Relaxed structures: RbK5As2

One point defect at a time was put into RbK5As2: K vacancy (next to 3 As, 3 K and 3 Rb); Cu interstitial. The perfect cell has 24 atoms. Its lattice was held, and the atoms relaxed.

RbK5As2 (P3m1), relaxed in r2SCAN:
{"group": "P3m1", "cell": {"a": 5.816, "c": 10.4}, "sites": [["As", "1a", 0, 0, 0.6609], ["As", "1c", "2/3", "1/3", 0.1688], ["K", "1a", 0, 0, 0.336], ["K", "1b", "1/3", "2/3", 0.1725], ["K", "1b", "1/3", "2/3", 0.6587], ["K", "1c", "2/3", "1/3", 0.4954], ["K", "1c", "2/3", "1/3", 0.833], ["Rb", "1a", 0, 0, 0.9996]]}

RbK5As2 (P3m1), relaxed in r2SCAN+D3(BJ)-ATM:
{"group": "P3m1", "cell": {"a": 5.766, "c": 10.301}, "sites": [["As", "1a", 0, 0, 0.6609], ["As", "1c", "2/3", "1/3", 0.169], ["K", "1a", 0, 0, 0.3354], ["K", "1b", "1/3", "2/3", 0.1726], ["K", "1b", "1/3", "2/3", 0.6582], ["K", "1c", "2/3", "1/3", 0.4961], ["K", "1c", "2/3", "1/3", 0.8329], ["Rb", "1a", 0, 0, 0.9998]]}

A neutral K vacancy (next to 3 As, 3 K and 3 Rb) in RbK5As2 (P3m1), 24-atom cell, spin-polarized, relaxed in r2SCAN:
{"group": "P31m", "cell": {"a": 10.073, "c": 10.4}, "sites": [["As", "3c", 0, 0.3323, 0.6604], ["As", "3c", 0, 0.6499, 0.1676], ["K", "1a", 0, 0, 0.6608], ["K", "2b", "1/3", "2/3", 0.1754], ["K", "2b", "1/3", "2/3", 0.6595], ["K", "3c", 0, 0.2824, 0.3314], ["K", "3c", 0, 0.6417, 0.4935], ["K", "3c", 0, 0.6444, 0.834], ["Rb", "3c", 0, 0.2914, 0.0038]]}

A neutral K vacancy (next to 3 As, 3 K and 3 Rb) in RbK5As2 (P3m1), 24-atom cell, spin-polarized, relaxed in PBEsol:
{"group": "P31m", "cell": {"a": 10.002, "c": 10.324}, "sites": [["As", "3c", 0, 0.3326, 0.6607], ["As", "3c", 0, 0.6555, 0.1669], ["K", "1a", 0, 0, 0.6632], ["K", "2b", "1/3", "2/3", 0.1747], ["K", "2b", "1/3", "2/3", 0.6588], ["K", "3c", 0, 0.2787, 0.3327], ["K", "3c", 0, 0.6398, 0.4915], ["K", "3c", 0, 0.6403, 0.8364], ["Rb", "3c", 0, 0.2897, 0.0026]]}

A neutral K vacancy (next to 3 As, 3 K and 3 Rb) in RbK5As2 (P3m1), 24-atom cell, spin-polarized, relaxed in r2SCAN+D3(BJ)-ATM:
{"group": "P31m", "cell": {"a": 9.987, "c": 10.301}, "sites": [["As", "3c", 0, 0.3321, 0.6602], ["As", "3c", 0, 0.6513, 0.1678], ["K", "1a", 0, 0, 0.661], ["K", "2b", "1/3", "2/3", 0.1759], ["K", "2b", "1/3", "2/3", 0.6584], ["K", "3c", 0, 0.2832, 0.3308], ["K", "3c", 0, 0.6439, 0.4944], ["K", "3c", 0, 0.645, 0.834], ["Rb", "3c", 0, 0.2922, 0.0037]]}

A neutral Cu interstitial in RbK5As2 (P3m1), 24-atom cell, relaxed in r2SCAN:
25
Lattice="0 10.0735 0 -8.7239 -5.0367 0 0 0 10.4003" pbc="T T T"
Cu -5.585 -2.157 1.441
K -2.705 1.68 1.45
As -7.977 -1.932 1.644
K -8.723 1.483 1.575
As -3.255 -1.83 1.796
As -5.729 3.208 1.765
K -5.648 0.211 3.377
K -2.839 4.868 3.47
K -0.548 9.62 3.485
K -6.145 6.023 3.563
K -8.429 -1.679 5.096
K -5.936 3.141 5.161
K -3.325 -1.9 5.267
K -2.816 1.661 6.484
As -5.826 0.038 6.72
As -8.62 5.053 6.737
As -3.06 5.026 6.796
K -0.122 6.698 6.787
K -5.877 -3.221 7.466
K -5.643 3.179 8.402
K -0.343 3.438 8.688
K -2.615 -1.36 8.762
Rb -5.85 0.254 10.102
Rb -3.622 5.382 10.341
Rb -7.989 5.161 10.359

A neutral Cu interstitial in RbK5As2 (P3m1), 24-atom cell, relaxed in PBEsol:
25
Lattice="0 10.0017 0 -8.6618 -5.0009 0 0 0 10.3241" pbc="T T T"
Cu -5.516 -2.127 1.417
K -2.684 1.668 1.417
As -7.891 -1.91 1.605
K -8.659 1.478 1.562
As -5.671 3.179 1.725
As -3.206 -1.812 1.786
K -5.589 0.222 3.337
K -2.801 4.814 3.49
K -6.115 5.964 3.477
K -0.594 9.542 3.515
K -8.33 -1.669 5.044
K -5.919 3.121 5.113
K -3.35 -1.919 5.232
K -2.798 1.646 6.41
As -5.782 0.051 6.652
As -8.56 5.021 6.716
As -3.045 4.99 6.777
K -0.124 6.648 6.752
K -5.849 -3.189 7.422
K -5.575 3.164 8.349
K -0.392 3.4 8.64
K -2.574 -1.336 8.717
Rb -5.831 0.241 9.994
Rb -7.923 5.12 10.3
Rb -3.601 5.367 10.284

A neutral Cu interstitial in RbK5As2 (P3m1), 24-atom cell, relaxed in r2SCAN+D3(BJ)-ATM:
25
Lattice="0 9.9873 0 -8.6492 -4.9936 0 0 0 10.3011" pbc="T T T"
Cu -5.57 -2.181 1.412
K -2.685 1.661 1.45
K -0.019 6.465 1.54
As -7.955 -1.925 1.65
As -3.238 -1.828 1.764
As -5.701 3.199 1.76
K -5.631 0.192 3.348
K -2.812 4.833 3.391
K -0.481 9.553 3.394
K -6.067 6.017 3.64
K -8.413 -1.663 5.071
K -5.856 3.109 5.109
K -3.242 -1.854 5.208
K -2.794 1.643 6.434
As -5.777 0.024 6.666
As -8.534 5.012 6.651
As -3.031 4.986 6.703
K -0.111 6.644 6.695
K -5.811 -3.189 7.433
K -5.627 3.154 8.326
K -0.317 3.425 8.61
K -2.594 -1.362 8.67
Rb -5.777 0.257 10.03
Rb -7.943 5.119 10.247
Rb -3.569 5.303 10.225
